Relaxed structures: P42/nmc Zn3P2(100) on Fd-3m Si(100)

1 cell of Zn3P2(100) on 6 of Si(100), with [010] along [011]; the film is strained by +1.9% and −4.0% in the plane and +0.2% along its normal. The learned potential PET-MAD placed the film on the substrate, for up to three pairs of terminations. DFT then relaxed up to 6 Å on each side of the interface, with the rest of the substrate held and the rest of the film rigid, and the same atoms of each slab alone.

The interface (12 H, 48 P, 102 Si and 72 Zn atoms), relaxed in r2SCAN+rVV10:
234
Lattice="7.6806 0 0 0 11.5209 0 0 0 60.48" pbc="T T F"
H 1.923 1.66 6.611
H 5.763 1.66 6.611
H 1.923 5.5 6.611
H 5.763 5.5 6.611
H 1.923 9.34 6.611
H 5.763 9.34 6.611
H 1.915 3.691 7.76
H 5.755 3.691 7.76
H 1.915 7.531 7.76
H 5.755 7.531 7.76
H 1.915 11.371 7.76
H 5.755 11.371 7.76
Si 1.92 2.223 7.984
Si 5.76 2.223 7.984
Si 1.92 6.063 7.984
Si 5.76 6.063 7.984
Si 1.92 9.904 7.984
Si 5.76 9.904 7.984
Si 3.839 1.896 9.275
Si 7.679 1.896 9.275
Si 3.839 5.736 9.275
Si 7.679 5.736 9.275
Si 3.839 9.576 9.275
Si 7.679 9.576 9.275
Si 0 3.818 10.632
Si 3.841 3.818 10.632
Si 0 7.658 10.632
Si 3.841 7.658 10.632
Si 0 11.498 10.632
Si 3.841 11.498 10.632
Si 1.92 0.002 11.988
Si 5.76 0.002 11.988
Si 1.92 3.842 11.988
Si 5.76 3.842 11.988
Si 1.92 7.683 11.988
Si 5.76 7.683 11.988
Si 1.92 1.92 13.343
Si 5.76 1.92 13.343
Si 1.92 5.76 13.343
Si 5.76 5.76 13.343
Si 1.92 9.601 13.343
Si 5.76 9.601 13.343
Si 0 1.92 14.7
Si 3.84 1.92 14.7
Si 0 5.76 14.7
Si 3.84 5.76 14.7
Si 0 9.601 14.7
Si 3.84 9.601 14.7
Si 0 0 16.058
Si 3.84 0 16.058
Si 0 3.84 16.058
Si 3.84 3.84 16.058
Si 0 7.681 16.058
Si 3.84 7.681 16.058
Si 1.92 0 17.416
Si 5.76 0 17.416
Si 1.92 3.84 17.416
Si 5.76 3.84 17.416
Si 1.92 7.681 17.416
Si 5.76 7.681 17.416
Si 1.92 1.92 18.773
Si 5.76 1.92 18.773
Si 1.92 5.76 18.773
Si 5.76 5.76 18.773
Si 1.92 9.601 18.773
Si 5.76 9.601 18.773
Si 0 1.92 20.131
Si 3.84 1.92 20.131
Si 0 5.76 20.131
Si 3.84 5.76 20.131
Si 0 9.601 20.131
Si 3.84 9.601 20.131
Si 0 0 21.489
Si 3.84 0 21.489
Si 0 3.84 21.489
Si 3.84 3.84 21.489
Si 0 7.681 21.489
Si 3.84 7.681 21.489
Si 1.92 0 22.847
Si 5.76 0 22.847
Si 1.92 3.84 22.847
Si 5.76 3.84 22.847
Si 1.92 7.681 22.847
Si 5.76 7.681 22.847
Si 1.92 1.92 24.205
Si 5.76 1.92 24.205
Si 1.92 5.76 24.205
Si 5.76 5.76 24.205
Si 1.92 9.601 24.205
Si 5.76 9.601 24.205
Si 0 5.796 25.535
Si 7.677 9.593 25.479
Si 3.843 1.934 25.62
Si 7.676 1.874 25.56
Si 3.841 5.733 25.607
Si 3.844 9.594 25.602
Si 0.021 3.855 26.811
Si 7.677 7.752 26.865
Si 7.64 11.412 26.884
Si 3.876 3.847 27.049
Si 3.846 7.661 26.976
Si 3.816 11.509 26.984
Si 1.845 3.834 28.273
Si 5.91 3.834 28.31
Si 1.872 7.73 28.282
Si 5.812 7.693 28.298
Si 1.835 11.491 28.286
Si 5.765 11.5 28.317
Si 1.207 1.876 29.439
Si 6.482 1.868 29.482
Si 1.317 5.821 29.497
Si 6.573 5.833 29.514
Si 1.824 9.607 29.738
Si 5.706 9.573 29.732
P 3.74 9.369 31.119
P 7.577 9.413 31.159
Zn 1.983 2.004 31.604
Zn 5.799 4.83 31.557
Zn 1.945 4.882 31.597
Zn 5.81 1.959 31.693
Zn 6.812 7.234 31.69
Zn 2.768 7.302 31.678
P 3.875 3.595 31.885
P 0.055 3.634 32.11
Zn 3.944 10.544 33.333
Zn 7.641 10.62 33.339
P 1.999 0.503 33.466
P 5.769 0.581 33.558
Zn 3.975 5.186 33.733
P 5.863 6.584 33.733
Zn 3.731 2.185 33.834
Zn 0.118 5.261 33.832
P 2.068 6.555 33.778
Zn 0.241 2.1 33.885
Zn 5.861 8.317 35.238
Zn 2.039 8.158 35.448
Zn 5.822 1.818 35.582
P 0.128 9.507 35.595
P 3.93 9.509 35.624
P 0.112 3.563 35.726
P 3.997 3.588 35.712
Zn 2.032 11.138 35.655
Zn 2.057 4.917 35.936
Zn 5.912 4.979 35.961
P 2.033 0.725 37.668
P 5.881 0.835 37.665
Zn 0.364 2.369 37.667
Zn 3.708 2.366 37.669
P 2.037 6.527 37.665
P 5.874 6.582 37.67
Zn 0.133 7.805 37.673
Zn 3.938 7.811 37.674
Zn 4.195 10.729 37.665
Zn 7.552 10.716 37.664
Zn 2.034 4.943 39.381
Zn 5.872 4.983 39.39
Zn 5.879 1.982 39.685
P 0.11 3.623 39.684
P 3.955 3.62 39.686
P 0.117 9.392 39.651
P 3.951 9.405 39.652
Zn 2.024 11.038 39.656
Zn 2.038 8.041 39.958
Zn 5.87 8.087 39.966
P 2.029 0.663 41.676
P 5.877 0.771 41.669
Zn 0.36 2.3 41.671
Zn 3.707 2.297 41.673
Zn 0.095 5.21 41.671
Zn 3.972 5.205 41.672
P 2.035 6.435 41.669
P 5.872 6.491 41.67
Zn 7.542 10.642 41.672
Zn 4.198 10.656 41.674
Zn 2.039 8.033 43.389
Zn 5.871 8.072 43.389
Zn 5.88 1.98 43.654
P 0.108 3.623 43.658
P 3.96 3.621 43.661
P 0.117 9.389 43.69
P 3.954 9.4 43.692
Zn 2.026 11.032 43.693
Zn 2.036 4.932 43.968
Zn 5.874 4.983 43.959
P 2.033 0.725 45.678
P 5.881 0.835 45.675
Zn 0.364 2.369 45.677
Zn 3.708 2.366 45.678
P 2.037 6.527 45.674
P 5.874 6.582 45.679
Zn 0.133 7.805 45.682
Zn 3.938 7.811 45.684
Zn 4.195 10.729 45.674
Zn 7.552 10.716 45.674
Zn 2.034 4.943 47.391
Zn 5.872 4.983 47.4
Zn 5.879 1.982 47.695
P 0.11 3.623 47.693
P 3.955 3.62 47.695
P 0.117 9.392 47.66
P 3.951 9.405 47.661
Zn 2.024 11.038 47.665
Zn 2.038 8.041 47.968
Zn 5.87 8.087 47.975
Zn 0.132 5.244 49.647
P 5.878 6.451 49.633
P 2.027 0.652 49.7
P 5.873 0.78 49.688
Zn 0.37 2.305 49.653
Zn 3.7 2.297 49.654
Zn 3.946 5.237 49.653
P 2.04 6.488 49.677
Zn 4.217 10.636 49.659
Zn 7.521 10.625 49.658
Zn 5.877 7.762 51.548
Zn 2.036 7.843 51.599
P 0.077 9.309 51.639
P 3.999 9.308 51.637
Zn 5.883 1.952 51.69
P 0.121 3.663 51.657
P 3.937 3.656 51.662
Zn 2.039 10.891 51.658
Zn 5.867 4.833 52.329
Zn 2.032 4.867 52.366
Zn 3.533 1.948 53.136
Zn 0.556 1.958 53.122
Zn 4.411 10.938 53.171
Zn 7.357 10.942 53.177
Zn 0.119 7.552 53.385
Zn 3.951 7.554 53.385
P 5.874 6.54 53.827
P 2.033 0.374 53.888
P 5.877 1.037 53.927
P 2.035 6.555 53.892

The strained slab of P42/nmc Zn3P2(100) alone (48 P and 72 Zn atoms), relaxed in r2SCAN+rVV10:
120
Lattice="7.6806 0 0 0 11.5209 0 0 0 35.84" pbc="T T F"
P 0.253 9.37 6.693
P 3.816 9.379 6.693
P 4.112 3.658 6.768
P 7.639 3.659 6.762
Zn 2.03 10.882 6.945
Zn 5.877 2.13 7.076
Zn 5.876 5.098 7.073
Zn 2.035 4.383 7.193
Zn 5.873 8.566 7.23
Zn 2.038 8.103 7.409
P 2.031 0.833 8.737
Zn 4.176 10.478 8.738
Zn 7.572 10.473 8.735
P 5.877 0.635 8.811
P 5.874 6.701 8.816
Zn 0.272 2.334 8.856
Zn 3.799 2.323 8.858
P 2.038 6.326 8.866
Zn 4.063 5.246 8.978
Zn 0.01 5.256 8.98
Zn 2.035 7.97 10.626
Zn 5.871 8.245 10.59
Zn 5.88 1.883 10.789
Zn 2.028 11.182 10.765
P 0.081 3.612 10.863
P 3.99 3.605 10.864
P 0.18 9.42 10.882
P 3.885 9.427 10.885
Zn 2.038 4.906 11.149
Zn 5.873 4.947 11.231
P 2.03 0.723 12.857
P 5.879 0.833 12.854
Zn 0.362 2.368 12.856
Zn 3.706 2.364 12.858
P 2.034 6.525 12.854
P 5.872 6.58 12.859
Zn 0.13 7.803 12.862
Zn 3.935 7.81 12.863
Zn 4.193 10.727 12.854
Zn 7.55 10.714 12.853
Zn 2.032 4.941 14.57
Zn 5.869 4.981 14.579
P 0.114 9.391 14.84
P 3.949 9.403 14.841
Zn 2.022 11.037 14.845
Zn 5.876 1.981 14.874
P 0.107 3.621 14.873
P 3.953 3.618 14.875
Zn 2.035 8.039 15.147
Zn 5.867 8.085 15.155
P 2.027 0.661 16.865
P 5.874 0.77 16.858
Zn 0.358 2.299 16.86
Zn 3.704 2.295 16.862
Zn 0.093 5.208 16.86
Zn 3.97 5.204 16.862
P 2.033 6.433 16.858
P 5.87 6.49 16.859
Zn 7.54 10.641 16.861
Zn 4.196 10.654 16.863
Zn 2.037 8.031 18.578
Zn 5.869 8.071 18.578
Zn 5.878 1.978 18.843
P 0.106 3.622 18.847
P 3.958 3.619 18.85
P 0.115 9.387 18.879
P 3.951 9.398 18.881
Zn 2.024 11.031 18.882
Zn 5.871 4.982 19.148
Zn 2.033 4.93 19.157
P 2.03 0.723 20.867
P 5.879 0.833 20.864
Zn 0.362 2.368 20.866
Zn 3.706 2.364 20.867
P 2.034 6.525 20.863
P 5.872 6.58 20.868
Zn 0.13 7.803 20.871
Zn 3.935 7.81 20.873
Zn 4.193 10.727 20.863
Zn 7.55 10.714 20.863
Zn 2.032 4.941 22.58
Zn 5.869 4.981 22.589
P 0.114 9.391 22.849
Zn 5.876 1.981 22.884
P 0.107 3.621 22.882
P 3.953 3.618 22.884
P 3.949 9.403 22.85
Zn 2.022 11.037 22.854
Zn 2.035 8.039 23.157
Zn 5.867 8.085 23.164
Zn 0.367 2.303 24.842
Zn 3.698 2.296 24.843
Zn 0.13 5.242 24.836
Zn 3.943 5.236 24.842
P 5.876 6.449 24.822
Zn 4.215 10.634 24.848
Zn 7.518 10.624 24.847
P 2.024 0.65 24.889
P 5.87 0.779 24.877
P 2.038 6.486 24.866
Zn 5.875 7.761 26.737
P 0.119 3.661 26.846
Zn 2.034 7.841 26.788
P 0.075 9.307 26.828
P 3.996 9.306 26.826
Zn 2.037 10.89 26.847
Zn 5.881 1.95 26.879
P 3.934 3.654 26.851
Zn 5.865 4.831 27.518
Zn 2.03 4.865 27.556
Zn 3.531 1.946 28.325
Zn 0.553 1.956 28.311
Zn 4.409 10.936 28.36
Zn 7.355 10.94 28.366
Zn 0.116 7.55 28.574
Zn 3.948 7.552 28.574
P 5.872 6.538 29.016
P 2.03 0.372 29.077
P 5.875 1.035 29.116
P 2.032 6.553 29.081

The interface (12 H, 48 P, 102 Si and 72 Zn atoms), relaxed in r2SCAN+rVV10:
234
Lattice="7.6806 0 0 0 11.5209 0 0 0 60.48" pbc="T T F"
H 1.923 1.66 6.687
H 5.763 1.66 6.687
H 1.923 5.5 6.687
H 5.763 5.5 6.687
H 1.923 9.34 6.687
H 5.763 9.34 6.687
H 1.915 3.691 7.837
H 5.755 3.691 7.837
H 1.915 7.531 7.837
H 5.755 7.531 7.837
H 1.915 11.371 7.837
H 5.755 11.371 7.837
Si 1.92 2.223 8.06
Si 5.76 2.223 8.06
Si 1.92 6.063 8.06
Si 5.76 6.063 8.06
Si 1.92 9.904 8.06
Si 5.76 9.904 8.06
Si 3.839 1.896 9.352
Si 7.679 1.896 9.352
Si 3.839 5.736 9.352
Si 7.679 5.736 9.352
Si 3.839 9.576 9.352
Si 7.679 9.576 9.352
Si 0 3.818 10.708
Si 3.841 3.818 10.708
Si 0 7.658 10.708
Si 3.841 7.658 10.708
Si 0 11.498 10.708
Si 3.841 11.498 10.708
Si 1.92 0.002 12.064
Si 5.76 0.002 12.064
Si 1.92 3.842 12.064
Si 5.76 3.842 12.064
Si 1.92 7.683 12.064
Si 5.76 7.683 12.064
Si 1.92 1.92 13.419
Si 5.76 1.92 13.419
Si 1.92 5.76 13.419
Si 5.76 5.76 13.419
Si 1.92 9.601 13.419
Si 5.76 9.601 13.419
Si 0 1.92 14.777
Si 3.84 1.92 14.777
Si 0 5.76 14.777
Si 3.84 5.76 14.777
Si 0 9.601 14.777
Si 3.84 9.601 14.777
Si 0 0 16.134
Si 3.84 0 16.134
Si 0 3.84 16.134
Si 3.84 3.84 16.134
Si 0 7.681 16.134
Si 3.84 7.681 16.134
Si 1.92 0 17.492
Si 5.76 0 17.492
Si 1.92 3.84 17.492
Si 5.76 3.84 17.492
Si 1.92 7.681 17.492
Si 5.76 7.681 17.492
Si 1.92 1.92 18.85
Si 5.76 1.92 18.85
Si 1.92 5.76 18.85
Si 5.76 5.76 18.85
Si 1.92 9.601 18.85
Si 5.76 9.601 18.85
Si 0 1.92 20.208
Si 3.84 1.92 20.208
Si 0 5.76 20.208
Si 3.84 5.76 20.208
Si 0 9.601 20.208
Si 3.84 9.601 20.208
Si 0 0 21.565
Si 3.84 0 21.565
Si 0 3.84 21.565
Si 3.84 3.84 21.565
Si 0 7.681 21.565
Si 3.84 7.681 21.565
Si 1.92 0 22.923
Si 5.76 0 22.923
Si 1.92 3.84 22.923
Si 5.76 3.84 22.923
Si 1.92 7.681 22.923
Si 5.76 7.681 22.923
Si 1.92 1.92 24.281
Si 5.76 1.92 24.281
Si 1.92 5.76 24.281
Si 5.76 5.76 24.281
Si 1.92 9.601 24.281
Si 5.76 9.601 24.281
Si 3.83 5.746 25.546
Si 3.841 1.919 25.636
Si 3.824 9.588 25.633
Si 0.005 1.908 25.705
Si 0.017 5.742 25.672
Si 0.017 9.634 25.68
Si 3.84 3.892 26.914
Si 3.753 7.606 26.898
Si 0.018 7.695 26.996
Si 3.876 11.511 27.002
Si 7.678 3.831 27.088
Si 0.082 11.519 27.154
Si 5.683 7.595 28.175
Si 5.771 0.016 28.443
Si 2.001 3.837 28.364
Si 5.67 3.997 28.361
Si 1.916 7.53 28.395
Si 2.069 11.483 28.555
Si 5.192 9.471 29.454
Si 5.185 2.028 29.561
Si 2.752 9.431 29.609
Si 2.749 1.973 29.655
Si 5.463 5.938 29.777
Si 1.82 5.616 29.875
Zn 7.403 6.376 31.014
Zn 3.572 6.431 31.226
Zn 0.401 3.986 31.366
P 6.218 8.828 31.403
P 6.114 2.677 31.521
P 2.495 8.65 31.732
P 2.252 2.651 31.751
Zn 0.464 9.809 32.027
Zn 4.195 3.839 32.118
Zn 4.417 9.947 32.24
Zn 6.171 0.938 32.988
P 0.106 5.751 33.448
Zn 5.92 7.427 33.381
Zn 2.239 1.198 33.504
P 4.106 5.764 33.566
P 0.346 11.366 33.815
P 4.238 0.023 33.903
Zn 2.373 9.871 33.851
Zn 2.073 4.679 34.045
Zn 6.017 4.433 34.119
P 2.174 2.92 35.599
Zn 0.436 6.923 35.568
P 6.018 8.421 35.574
Zn 0.314 1.572 35.671
Zn 4.101 1.685 35.717
P 6.071 2.789 35.717
Zn 3.898 6.938 35.68
P 2.184 8.535 35.708
Zn 0.016 10.056 35.77
Zn 4.478 10.139 35.789
Zn 2.196 4.404 37.398
Zn 6.045 4.365 37.398
P 0.279 5.732 37.701
P 4.123 5.721 37.698
Zn 6.032 7.364 37.702
Zn 2.205 9.832 37.663
P 0.285 11.473 37.67
P 4.114 11.476 37.667
Zn 2.199 1.315 37.968
Zn 6.041 1.264 37.977
P 2.199 2.913 39.688
P 6.043 2.858 39.683
Zn 0.263 4.143 39.692
Zn 4.138 4.136 39.691
Zn 3.878 7.047 39.682
Zn 0.521 7.061 39.683
P 6.038 8.578 39.687
P 2.207 8.687 39.684
Zn 0.033 10.219 39.687
Zn 4.37 10.222 39.686
Zn 2.197 1.314 41.408
Zn 6.04 1.275 41.4
P 0.276 5.737 41.67
P 4.122 5.724 41.669
Zn 6.03 7.37 41.674
Zn 2.204 9.835 41.703
P 0.281 11.473 41.704
P 4.115 11.476 41.702
Zn 2.195 4.419 41.984
Zn 6.044 4.372 41.977
Zn 0.297 1.537 43.691
Zn 4.101 1.542 43.689
P 2.197 2.823 43.688
P 6.041 2.767 43.687
Zn 0.523 6.987 43.692
Zn 3.867 6.974 43.691
P 6.035 8.515 43.694
P 2.202 8.624 43.687
Zn 0.032 10.15 43.691
Zn 4.366 10.153 43.689
Zn 2.196 4.404 45.408
Zn 6.045 4.365 45.407
P 0.279 5.732 45.71
P 4.123 5.721 45.708
Zn 6.032 7.364 45.711
Zn 2.205 9.832 45.672
P 0.285 11.473 45.679
P 4.114 11.476 45.676
Zn 2.199 1.315 45.977
Zn 6.041 1.264 45.986
P 2.199 2.913 47.697
P 6.043 2.858 47.692
Zn 0.263 4.143 47.702
Zn 4.138 4.136 47.7
Zn 3.878 7.047 47.692
Zn 0.521 7.061 47.692
P 6.038 8.578 47.696
P 2.207 8.687 47.693
Zn 0.033 10.219 47.696
Zn 4.37 10.222 47.695
Zn 2.201 1.287 49.325
Zn 6.049 1.228 49.392
P 0.203 5.758 49.652
P 4.197 5.75 49.653
P 0.326 11.461 49.69
P 4.081 11.47 49.69
Zn 6.036 7.515 49.788
Zn 2.215 9.742 49.756
Zn 6.042 4.291 49.897
Zn 2.198 4.606 49.973
Zn 0.406 1.581 51.535
Zn 4.011 1.591 51.535
P 6.051 2.654 51.671
P 2.206 8.457 51.716
Zn 0.108 10.173 51.68
Zn 4.3 10.187 51.683
P 2.206 3.068 51.758
Zn 0.504 6.806 51.789
Zn 3.9 6.797 51.789
P 6.037 8.686 51.818
Zn 6.046 4.426 53.131
Zn 6.043 0.738 53.306
Zn 2.199 4.935 53.344
Zn 2.205 9.991 53.425
Zn 2.205 1.45 53.458
Zn 6.037 7.221 53.62
P 0.44 0.005 53.74
P 3.967 0.005 53.749
P 0.135 5.714 53.827
P 4.27 5.704 53.826

The strained slab of P42/nmc Zn3P2(100) alone (48 P and 72 Zn atoms), relaxed in r2SCAN+rVV10:
120
Lattice="7.6806 0 0 0 11.5209 0 0 0 35.84" pbc="T T F"
P 6.054 2.861 6.735
P 2.218 8.867 6.726
P 2.212 2.819 6.824
P 6.056 8.162 6.773
Zn 0.293 3.846 7.253
Zn 4.133 3.844 7.252
Zn 0.756 7.225 7.445
Zn 3.726 7.244 7.418
Zn 7.589 9.75 7.443
Zn 4.565 9.77 7.47
Zn 6.056 1.161 8.248
Zn 2.205 1.097 8.312
Zn 6.051 4.178 9.027
P 0.36 5.623 9.012
P 4.07 5.631 8.997
Zn 6.062 7.164 9.004
Zn 2.224 9.794 8.961
P 0.257 11.447 8.964
P 4.163 11.463 8.97
Zn 2.218 4.052 9.092
Zn 0.277 1.552 10.987
Zn 4.164 1.56 10.996
P 2.218 2.751 11.017
P 6.062 2.816 10.952
Zn 0.571 6.933 10.999
Zn 3.855 6.922 10.994
P 6.054 8.47 10.953
P 2.218 8.61 10.953
Zn 0.034 10.13 10.995
Zn 4.399 10.134 10.993
Zn 6.061 4.334 12.688
Zn 2.212 4.374 12.688
P 0.294 5.701 12.991
P 4.139 5.69 12.988
Zn 6.048 7.334 12.992
Zn 2.221 9.802 12.953
P 0.301 11.443 12.96
P 4.13 11.445 12.957
Zn 6.057 1.233 13.267
Zn 2.215 1.284 13.258
P 6.058 2.828 14.973
P 2.215 2.883 14.978
Zn 0.279 4.113 14.982
Zn 4.154 4.106 14.981
Zn 0.536 7.031 14.973
Zn 3.893 7.017 14.972
P 6.054 8.547 14.977
P 2.222 8.657 14.974
Zn 0.049 10.188 14.977
Zn 4.385 10.191 14.976
Zn 6.056 1.244 16.689
Zn 2.212 1.284 16.698
P 0.292 5.707 16.96
P 4.138 5.694 16.959
Zn 6.046 7.34 16.964
Zn 2.219 9.805 16.993
P 0.296 11.442 16.994
P 4.131 11.445 16.992
Zn 6.059 4.342 17.267
Zn 2.21 4.388 17.274
Zn 0.313 1.506 18.981
Zn 4.116 1.511 18.979
P 6.056 2.736 18.977
P 2.213 2.792 18.978
Zn 3.883 6.944 18.98
Zn 0.539 6.957 18.982
P 6.051 8.485 18.984
P 2.218 8.593 18.977
Zn 0.047 10.119 18.981
Zn 4.382 10.123 18.979
Zn 6.061 4.334 20.697
Zn 2.212 4.374 20.698
P 0.294 5.701 21
P 4.139 5.69 20.998
Zn 6.048 7.334 21.001
Zn 2.221 9.802 20.962
P 0.301 11.443 20.969
P 4.13 11.445 20.966
Zn 6.057 1.233 21.276
Zn 2.215 1.284 21.267
P 6.058 2.828 22.982
P 2.215 2.883 22.987
Zn 0.279 4.113 22.992
Zn 4.154 4.106 22.99
Zn 0.536 7.031 22.982
Zn 3.893 7.017 22.982
P 6.054 8.547 22.986
P 2.222 8.657 22.983
Zn 0.049 10.188 22.986
Zn 4.385 10.191 22.985
Zn 2.217 1.256 24.614
Zn 6.065 1.197 24.681
P 0.219 5.727 24.942
P 4.213 5.72 24.943
Zn 2.231 9.711 25.046
P 0.342 11.43 24.98
P 4.097 11.439 24.98
Zn 6.051 7.485 25.078
Zn 6.057 4.26 25.187
Zn 2.213 4.576 25.263
Zn 0.422 1.551 26.825
Zn 4.027 1.561 26.825
P 6.067 2.624 26.961
P 2.222 3.038 27.048
P 2.221 8.427 27.006
Zn 0.124 10.143 26.97
Zn 4.316 10.157 26.973
Zn 0.519 6.776 27.079
Zn 3.916 6.767 27.079
P 6.052 8.655 27.108
Zn 6.062 4.396 28.421
Zn 6.059 0.708 28.596
Zn 2.215 4.905 28.634
Zn 2.221 1.419 28.747
Zn 2.22 9.96 28.715
Zn 6.052 7.191 28.91
P 0.456 11.495 29.03
P 3.983 11.495 29.039
P 0.15 5.684 29.117
P 4.285 5.674 29.116

The interface (12 H, 48 P, 102 Si and 72 Zn atoms), relaxed in r2SCAN+rVV10:
234
Lattice="7.6806 0 0 0 11.5209 0 0 0 64" pbc="T T F"
H 1.923 1.66 7.621
H 5.763 1.66 7.621
H 1.923 5.5 7.621
H 5.763 5.5 7.621
H 1.923 9.34 7.621
H 5.763 9.34 7.621
H 1.915 3.691 8.771
H 5.755 3.691 8.771
H 1.915 7.531 8.771
H 5.755 7.531 8.771
H 1.915 11.371 8.771
H 5.755 11.371 8.771
Si 1.92 2.223 8.994
Si 5.76 2.223 8.994
Si 1.92 6.063 8.994
Si 5.76 6.063 8.994
Si 1.92 9.904 8.994
Si 5.76 9.904 8.994
Si 3.839 1.896 10.286
Si 7.679 1.896 10.286
Si 3.839 5.736 10.286
Si 7.679 5.736 10.286
Si 3.839 9.576 10.286
Si 7.679 9.576 10.286
Si 0 3.818 11.642
Si 3.841 3.818 11.642
Si 0 7.658 11.642
Si 3.841 7.658 11.642
Si 0 11.498 11.642
Si 3.841 11.498 11.642
Si 1.92 0.002 12.998
Si 5.76 0.002 12.998
Si 1.92 3.842 12.998
Si 5.76 3.842 12.998
Si 1.92 7.683 12.998
Si 5.76 7.683 12.998
Si 1.92 1.92 14.353
Si 5.76 1.92 14.353
Si 1.92 5.76 14.353
Si 5.76 5.76 14.353
Si 1.92 9.601 14.353
Si 5.76 9.601 14.353
Si 0 1.92 15.71
Si 3.84 1.92 15.71
Si 0 5.76 15.71
Si 3.84 5.76 15.71
Si 0 9.601 15.71
Si 3.84 9.601 15.71
Si 0 0 17.068
Si 3.84 0 17.068
Si 0 3.84 17.068
Si 3.84 3.84 17.068
Si 0 7.681 17.068
Si 3.84 7.681 17.068
Si 1.92 0 18.426
Si 5.76 0 18.426
Si 1.92 3.84 18.426
Si 5.76 3.84 18.426
Si 1.92 7.681 18.426
Si 5.76 7.681 18.426
Si 1.92 1.92 19.784
Si 5.76 1.92 19.784
Si 1.92 5.76 19.784
Si 5.76 5.76 19.784
Si 1.92 9.601 19.784
Si 5.76 9.601 19.784
Si 0 1.92 21.141
Si 3.84 1.92 21.141
Si 0 5.76 21.141
Si 3.84 5.76 21.141
Si 0 9.601 21.141
Si 3.84 9.601 21.141
Si 0 0 22.499
Si 3.84 0 22.499
Si 0 3.84 22.499
Si 3.84 3.84 22.499
Si 0 7.681 22.499
Si 3.84 7.681 22.499
Si 1.92 0 23.857
Si 5.76 0 23.857
Si 1.92 3.84 23.857
Si 5.76 3.84 23.857
Si 1.92 7.681 23.857
Si 5.76 7.681 23.857
Si 1.92 1.92 25.215
Si 5.76 1.92 25.215
Si 1.92 5.76 25.215
Si 5.76 5.76 25.215
Si 1.92 9.601 25.215
Si 5.76 9.601 25.215
Si 0 1.956 26.512
Si 0 5.742 26.542
Si 0 9.569 26.499
Si 3.84 1.931 26.642
Si 3.84 9.582 26.639
Si 3.84 5.738 26.651
Si 7.679 -0.001 27.735
Si 7.68 7.672 27.85
Si 7.679 3.839 27.904
Si 3.838 11.514 28.015
Si 3.838 3.831 28.099
Si 3.839 7.66 28.056
Si 1.788 0.035 29.207
Si 5.889 0.035 29.206
Si 1.822 7.624 29.331
Si 5.855 7.623 29.329
Si 1.826 3.816 29.395
Si 5.85 3.814 29.394
Si 1.249 9.62 30.449
Si 6.425 9.619 30.448
Si 1.219 1.867 30.587
Si 6.458 1.866 30.586
Si 1.218 5.74 30.643
Si 6.456 5.739 30.641
P 2.143 10.123 32.446
P 5.521 10.119 32.442
Zn 1.902 0.935 32.666
Zn 5.776 0.93 32.666
Zn 1.872 6.292 32.854
Zn 5.794 6.29 32.851
Zn 7.673 9.401 32.968
P 3.833 6.817 34.075
P 7.673 7.204 34.051
P 3.838 1.294 34.193
Zn 2.328 8.641 34.255
Zn 5.352 8.633 34.254
P 7.674 1.293 34.365
Zn 1.943 2.517 34.767
Zn 5.727 2.524 34.765
Zn 3.835 11.171 35.848
Zn 7.671 11.12 35.943
P 1.922 4.269 36.23
P 5.745 4.274 36.232
Zn 3.831 5.833 36.153
Zn -0.001 8.075 36.187
P 1.934 9.83 36.298
P 5.732 9.825 36.299
Zn 7.672 2.924 36.636
Zn 3.836 2.966 36.787
P 3.835 1.168 38.27
P 7.672 1.224 38.271
Zn 1.661 5.375 38.273
Zn 5.998 5.389 38.275
P 3.829 6.917 38.277
P 7.677 7.025 38.27
Zn 2.16 8.554 38.272
Zn 5.507 8.551 38.274
Zn 1.895 11.464 38.272
Zn 5.772 11.459 38.274
Zn 3.839 2.766 39.99
Zn 7.671 2.805 39.991
P 1.917 4.122 40.291
P 5.754 4.133 40.293
Zn 3.826 5.765 40.294
Zn 0 8.234 40.255
P 1.908 9.877 40.259
P 5.76 9.875 40.262
Zn 3.836 11.186 40.569
Zn 7.674 11.237 40.56
P 3.837 1.26 42.275
P 7.674 1.315 42.28
Zn 1.933 2.538 42.283
Zn 5.738 2.544 42.285
Zn 1.672 5.449 42.275
Zn 5.995 5.462 42.275
P 3.833 6.979 42.279
P 0.001 7.089 42.276
Zn 2.164 8.623 42.278
Zn 5.508 8.62 42.279
Zn 3.834 11.197 43.992
Zn 7.672 11.237 44.001
P 1.917 4.125 44.261
P 5.751 4.138 44.262
Zn 3.824 5.771 44.266
Zn 7.679 8.236 44.296
P 1.91 9.877 44.294
P 5.755 9.874 44.297
Zn 3.838 2.774 44.569
Zn 7.67 2.82 44.577
P 3.835 1.168 46.279
P 7.672 1.224 46.281
Zn 1.661 5.375 46.283
Zn 5.998 5.389 46.284
P 3.829 6.917 46.286
P 7.677 7.025 46.28
Zn 2.16 8.554 46.282
Zn 5.507 8.551 46.283
Zn 1.895 11.464 46.282
Zn 5.772 11.459 46.283
Zn 3.839 2.766 47.999
Zn 7.671 2.805 48
P 1.917 4.122 48.3
P 5.754 4.133 48.303
Zn 3.826 5.765 48.303
Zn 0 8.234 48.264
P 1.908 9.877 48.268
P 5.76 9.875 48.271
Zn 3.836 11.186 48.578
Zn 7.674 11.237 48.569
P 3.837 1.26 50.285
P 7.674 1.315 50.29
Zn 1.933 2.538 50.292
Zn 5.738 2.544 50.294
Zn 1.672 5.449 50.284
Zn 5.995 5.462 50.285
P 3.833 6.979 50.288
P 0.001 7.089 50.285
Zn 2.164 8.623 50.287
Zn 5.508 8.62 50.289
Zn 7.677 11.095 51.797
Zn 3.842 11.185 51.98
P 1.932 4.172 52.243
P 5.738 4.177 52.241
Zn 0.007 8.045 52.325
P 1.905 9.88 52.345
P 5.772 9.874 52.346
Zn 3.832 5.864 52.413
Zn 3.836 2.787 52.56
Zn 7.674 2.881 52.71
Zn 1.809 0.244 53.867
Zn 5.861 0.236 53.868
Zn 1.985 8.238 54.008
Zn 5.691 8.226 54.006
P 3.837 1.115 54.223
Zn 1.532 5.188 54.372
Zn 6.145 5.187 54.372
P 7.673 1.367 54.501
P 0.001 7.106 54.499
P 3.834 7.06 54.498
Zn 3.842 2.867 55.669
Zn 7.673 3.195 56.011
Zn 3.832 5.569 56.263
P 2.032 4.117 56.372
P 5.643 4.127 56.377
